Relaxed surfaces of HgCuInTe3 (C222)

Miller indices refer to the conventional cell with roughly a = 19.0 Å, b = 6.3 Å, c = 6.3 Å. A slab's termination, or an adsorbate's site, needn't be the most stable one. Unless it was free, the lattice is the bulk crystal's, which may come from another functional.

A (821) slab (12 Cu, 12 Hg, 12 In and 36 Te atoms), relaxed in r2SCAN+rVV10 with the first 28 atoms held:
72
Lattice="14.0592 0 0 -1.4012 14.7406 0 0 0 25.4848" pbc="T T F"
Te 2.264 4.827 10.805
Hg 1.41 7.514 10.813
Te 7.689 10.359 10.955
Cu 7.035 12.845 11.046
Te 0.876 0.615 11.212
In 0.003 3.291 11.448
Te 6.178 5.819 11.645
Hg 5.628 8.587 11.722
Te 12.004 11.198 11.665
In 11.254 13.883 11.996
Te 4.752 1.819 12.231
Cu 4.221 4.33 12.398
Te 10.701 6.974 12.622
Hg 9.847 9.661 12.63
Te 2.066 12.505 12.772
Cu 2.814 0.251 12.863
Te 9.313 2.762 13.029
In 8.44 5.438 13.265
Te 0.556 7.966 13.462
Hg 0.006 10.734 13.539
Te 6.382 13.345 13.483
In 7.033 1.289 13.813
Te 13.189 3.966 14.049
Cu 12.658 6.477 14.215
Te 5.078 9.12 14.439
Hg 4.224 11.807 14.448
Te 10.503 14.652 14.59
Cu 11.251 2.398 14.68
Te 13.779 0.122 6.861
Te 10.718 10.65 7.23
Te 3.705 1.013 7.683
Te 9.116 6.669 8.003
Hg 12.627 2.098 8.146
Te 0.601 12.139 8.46
In 11.128 13.045 8.582
Te 8.002 2.283 8.683
Hg 2.936 3.213 8.823
In 8.973 9.269 8.805
Cu 0.182 14.657 8.775
Te -0.545 8.311 8.948
Cu 12.607 10.758 9.161
Te 5.097 13.013 9.369
Hg 7.583 4.833 9.493
In 5.741 0.928 9.699
Hg 11.396 6.869 9.777
Te 3.632 8.955 9.812
Te 11.735 3.835 9.925
In 2.748 11.611 10.163
Te 9.108 14.297 10.232
Cu 9.77 2.192 10.539
Te 3.643 4.876 14.832
Hg 8.66 12.657 14.838
In 2.804 7.569 15.195
Te 2.256 0.861 15.299
Cu 7.208 8.236 15.364
Te 8.966 10.01 15.438
Hg -1.128 13.757 15.618
In 1.322 3.51 15.847
Cu 5.822 4.12 15.833
Te 7.696 5.872 15.96
In 11.604 9.233 15.972
Te -0.485 11.19 16.38
Te 6.618 1.861 16.505
Hg 3.235 14.696 16.56
In 10.314 4.867 16.716
Te 12.433 6.742 16.865
Cu 1.832 10.491 17.077
Te 10.514 2.297 17.182
Te 3.703 12.11 17.207
Cu 0.736 6.204 17.792
Te 2.262 8.152 17.824
Te 0.472 3.849 18.377

A (712) slab (12 Cu, 12 Hg, 12 In and 36 Te atoms), relaxed in r2SCAN+rVV10 with the first 26 atoms held:
72
Lattice="14.0636 0 0 5.6295 13.6952 0 0 0 25.9378" pbc="T T F"
Cu 8.437 2.331 10.946
Te 7.582 9.376 11.081
Hg 7.032 6.623 11.338
Te 13.413 4.014 11.456
Te 6.416 13.348 11.457
Cu 5.627 10.916 11.73
In 12.655 1.358 11.963
Te 12.108 8.296 12.126
Te 10.464 12.584 12.197
Hg 11.25 5.613 12.316
Te 3.461 2.785 12.645
In 9.845 9.867 12.669
Cu 2.81 0.31 12.902
Te 16.019 7.356 13.036
Hg 15.469 4.603 13.294
Te 7.786 1.993 13.412
Te 14.853 11.327 13.413
Cu 14.064 8.895 13.686
In 12.658 13.033 13.918
Te 6.481 6.275 14.082
Te 4.837 10.563 14.152
Hg 5.624 3.592 14.271
Te 11.898 0.765 14.601
In 4.218 7.847 14.625
Cu 16.877 11.985 14.857
Te 10.393 5.335 14.992
Te 19.202 13.672 6.911
Te 12.194 3.699 7.285
Te 10.657 8.1 7.517
Te 9.492 12.577 8.033
Cu 11.979 1.405 8.279
Te 2.131 3.058 8.34
Hg 18.407 11.681 8.415
In 10.6 5.533 8.489
Te 14.698 6.808 8.486
In 1.616 0.368 8.812
Hg 9.108 9.979 8.813
Te 13.309 11.483 8.914
Cu 14.024 4.379 8.965
Te 6.556 1.651 9.349
Hg 12.927 8.744 9.37
Te 5.089 5.968 9.461
Cu 11.366 12.948 9.778
In 4.407 3.281 9.985
Te 10.484 0.883 10.242
Hg 16.723 7.015 10.275
Te 17.62 10.081 10.354
Te 9.087 4.785 10.698
In 15.39 11.836 10.675
Hg 9.879 2.638 15.22
Te 7.762 13.527 15.337
Te 9.163 9.247 15.358
Hg 14.291 1.812 15.655
Cu 8.39 6.734 15.778
Te 14.59 4.461 16.05
Te 13.212 8.358 16.104
Cu 11.401 10.066 16.146
In 6.921 10.86 16.068
Hg 4.403 0.776 16.56
Te 11.944 12.466 16.634
Cu 2.806 5.053 16.796
In 15.585 9.348 17.012
Te 4.723 3.442 17.093
Te 3.555 7.384 17.358
Hg 14.452 13.401 17.423
In 12.043 5.671 17.547
Te 16.681 11.8 17.497
In 7.355 4.222 17.672
Te 9.344 2.356 18.085
Cu 5.821 8.303 18.067
Te 7.81 6.807 18.29
Te 6.089 10.685 18.632

A (110) slab (4 Cu, 4 Hg, 4 In and 12 Te atoms), relaxed in r2SCAN+rVV10 with the first 9 atoms held:
24
Lattice="6.2868 0 0 0 10.0298 0 0 0 25.4445" pbc="T T F"
In 3.143 1.078 11.164
Te 4.827 5.886 11.217
Cu 0 3.969 12.118
Te 1.46 9.17 12.302
Te 4.907 2.056 13.143
Hg 3.143 7.071 13.143
Te 1.46 4.972 13.984
Cu 0 0.143 14.167
Te 4.827 8.257 15.069
Te 4.993 4.33 7.026
Te 1.251 6.719 7.802
Hg 3.127 8.604 8.203
Cu 5.872 2.628 8.565
In 3.245 4.965 9.002
Te 4.995 0.299 9.152
Hg 0.158 7.909 10.137
Te 1.452 3.08 10.179
In 3.29 3.176 15.14
Te 1.529 1.092 15.995
Hg 0.095 5.943 16.302
In 2.724 8.686 16.78
Cu 6.113 2.5 17.004
Te 4.446 4.185 17.446
Te 1.408 7.127 18.465
